Relaxed point defects in Ga2MgGeN4 (Pmn21)

Each is one defect in a periodic cell, named by the atoms that it adds and removes. Nearby atoms may have rearranged, and its site needn't be the most stable one. Unless it was free, the lattice is the bulk crystal's, which may come from another functional.

Mg in place of one Ga atom (Ga15Ge8Mg9N32, charge -1), relaxed in r2SCAN:
64
Lattice="6.4747 5.5067 -5.1788 6.4747 -5.5067 -5.1788 -6.4747 5.5067 -5.1788" pbc="T T T"
N 6.47 4.46 -13.656
Ga 8.099 3.679 -12.95
Ga 4.848 3.673 -12.942
Ge 3.242 6.473 -12.938
N 3.309 1.002 -11.085
N 9.699 1.053 -11.066
N 3.242 6.563 -11.064
N 4.961 3.668 -10.993
N 7.989 3.667 -10.998
N 1.525 3.751 -11.019
N 1.508 9.175 -10.993
N 6.494 0.843 -10.883
Mg 1.609 1.833 -10.372
Ga 4.861 1.822 -10.361
Ge 0.017 4.554 -10.361
Mg 3.233 4.609 -10.382
Ga 1.605 7.344 -10.359
Ga 8.086 1.839 -10.35
Ge 6.474 4.545 -10.349
N 6.469 -1.038 -8.48
N 0.003 4.472 -8.477
N 6.475 4.46 -8.477
N -1.722 1.846 -8.405
N 4.755 1.839 -8.404
N 8.196 1.844 -8.4
N -1.713 7.355 -8.41
N 1.723 7.353 -8.41
N 3.239 -0.837 -8.288
N 9.721 -0.83 -8.307
N 1.717 1.84 -8.337
N 3.24 4.674 -8.289
Ga 4.85 -1.829 -7.76
Mg 0.008 0.907 -7.799
Mg 6.472 0.905 -7.788
Ga -1.622 3.679 -7.771
Ga 1.626 3.655 -7.764
Ga 4.847 3.668 -7.764
Ga 8.103 3.678 -7.76
Mg 0.002 6.414 -7.793
Ge 3.238 6.474 -7.759
Ga 8.101 -1.821 -7.75
Ge 3.222 0.975 -7.75
Ge -3.219 6.465 -7.744
N 3.242 1.028 -5.867
N 4.963 -1.842 -5.813
N 4.943 3.644 -5.82
N -1.508 3.662 -5.821
N 1.519 3.671 -5.804
N 6.402 -4.708 -5.733
N 0 0.839 -5.698
N 6.463 0.858 -5.703
Ga 4.871 -3.686 -5.183
Mg 3.242 -0.911 -5.207
Ga -1.606 1.839 -5.175
Ga 1.62 1.835 -5.171
Ga 4.857 1.83 -5.17
Ge 0.003 4.548 -5.171
Ge 6.449 4.55 -5.181
Mg -3.234 4.61 -5.205
Mg 3.24 4.61 -5.212
N -1.723 1.848 -3.23
N 1.731 1.845 -3.218
N 3.237 -0.846 -3.128
Mg 0 0.904 -2.605

Mg in place of one Ga atom (Ga15Ge8Mg9N32, charge +1), loosely relaxed in r2SCAN:
64
Lattice="6.4747 5.5067 -5.1788 6.4747 -5.5067 -5.1788 -6.4747 5.5067 -5.1788" pbc="T T T"
N 6.483 4.468 -13.663
Ga 4.865 3.697 -12.937
Ga 8.109 3.693 -12.947
N 3.061 1.601 -11.198
N 2.347 3.013 -11.23
N 9.639 1.046 -11.064
N 3.211 6.516 -11.056
N 5.069 3.703 -11.01
N 8.033 3.68 -10.991
N 1.5 9.186 -10.976
N 6.411 0.837 -10.84
Mg 3.345 4.563 -10.373
Ga 4.854 1.93 -10.345
Ga 8.046 1.85 -10.342
Ge 6.528 4.573 -10.334
Ga 1.631 7.358 -10.328
Mg 1.317 1.745 -10.139
N 6.482 4.462 -8.468
N 6.53 -1.079 -8.402
N 4.729 1.843 -8.414
N -1.748 1.862 -8.385
N 8.181 1.857 -8.396
N 0.002 4.469 -8.441
N -1.708 7.363 -8.418
N 1.7 7.358 -8.393
N 3.25 -0.818 -8.328
N 9.745 -0.815 -8.341
N 3.235 4.676 -8.297
N 1.664 1.824 -8.205
Ga 8.209 -1.939 -7.839
Ga 4.847 -1.83 -7.787
Mg 6.467 0.897 -7.819
Ge 9.686 0.958 -7.758
Ga 4.853 3.675 -7.774
Ge 3.215 6.477 -7.754
Mg -0.062 0.873 -7.727
Ge 3.221 0.967 -7.734
Ga -1.636 3.655 -7.697
Ga 1.658 3.67 -7.731
Ga 8.078 3.675 -7.736
Mg -0.007 6.446 -7.737
N 3.255 0.992 -5.864
N 6.29 -4.747 -5.756
N 4.971 -1.874 -5.811
N 4.941 3.609 -5.837
N -1.537 3.696 -5.761
N 1.509 3.697 -5.801
N 6.501 0.826 -5.721
N -0.038 0.854 -5.685
Ga 1.593 1.83 -5.275
Ga 4.786 -3.732 -5.157
Ga -1.643 1.83 -5.151
Ga 4.828 1.836 -5.171
Ge 6.419 4.523 -5.175
Mg 3.243 4.609 -5.228
Mg -3.28 4.653 -5.223
Mg 3.226 -0.913 -5.132
Ge 6.277 -0.861 -5.066
Ge 0.009 4.542 -5.116
N 1.686 1.788 -3.366
N -1.751 1.853 -3.216
N 3.25 -0.812 -3.005
Ge 3.201 1.031 -2.672
Mg -0.022 0.907 -2.625

Mg in place of one Ga atom (Ga15Ge8Mg9N32, atomic moments summing to 0.7 μB), loosely relaxed in r2SCAN:
64
Lattice="6.4747 5.5067 -5.1788 6.4747 -5.5067 -5.1788 -6.4747 5.5067 -5.1788" pbc="T T T"
N 6.469 4.469 -13.658
Ga 4.849 3.694 -12.926
Ga 8.105 3.699 -12.947
N 3.119 1.469 -11.193
N 2.429 2.904 -11.228
N 9.646 1.051 -11.063
N 3.2 6.52 -11.052
N 5.059 3.703 -10.997
N 8.034 3.694 -10.987
N 1.501 9.206 -10.975
N 6.433 0.839 -10.851
Mg 3.292 4.541 -10.379
Ga 4.873 1.913 -10.349
Ga 8.052 1.857 -10.345
Ge 0.012 4.581 -10.335
Ge 6.521 4.578 -10.33
Ga 1.601 7.362 -10.338
Mg 1.33 1.751 -10.143
N 6.473 4.465 -8.464
N 6.526 -1.08 -8.404
N 4.728 1.846 -8.415
N -1.754 1.86 -8.387
N 8.172 1.859 -8.396
N -0.01 4.48 -8.445
N -1.72 7.373 -8.416
N 1.699 7.367 -8.393
N 3.245 -0.812 -8.327
N 9.724 -0.814 -8.318
N 3.221 4.676 -8.296
N 1.659 1.824 -8.206
Ga 8.199 -1.956 -7.787
Ga 4.845 -1.827 -7.755
Mg 6.462 0.898 -7.787
Ge 9.681 0.967 -7.754
Ga 4.838 3.679 -7.77
Mg -0.016 6.43 -7.772
Ge 3.209 6.478 -7.755
Mg -0.068 0.879 -7.73
Ge 3.217 0.973 -7.73
Ga -1.62 3.673 -7.726
Ga 1.619 3.68 -7.733
Ga 8.077 3.68 -7.737
N 3.245 1.008 -5.862
N 6.293 -4.737 -5.75
N 4.975 -1.846 -5.802
N 4.923 3.628 -5.83
N -1.548 3.705 -5.771
N 1.506 3.695 -5.793
N -0.049 0.861 -5.683
N 6.463 0.88 -5.704
Ga 1.59 1.832 -5.264
Ga 4.794 -3.689 -5.168
Mg 3.264 -0.907 -5.15
Ga -1.659 1.844 -5.153
Ga 4.841 1.832 -5.173
Ge 6.41 4.531 -5.175
Mg 3.231 4.616 -5.211
Mg -3.28 4.695 -5.231
Ge 0.004 4.543 -5.116
N 1.684 1.775 -3.353
N -1.756 1.856 -3.216
N 3.242 -0.831 -3.037
Ge 3.21 1.002 -2.683
Mg -0.029 0.908 -2.619
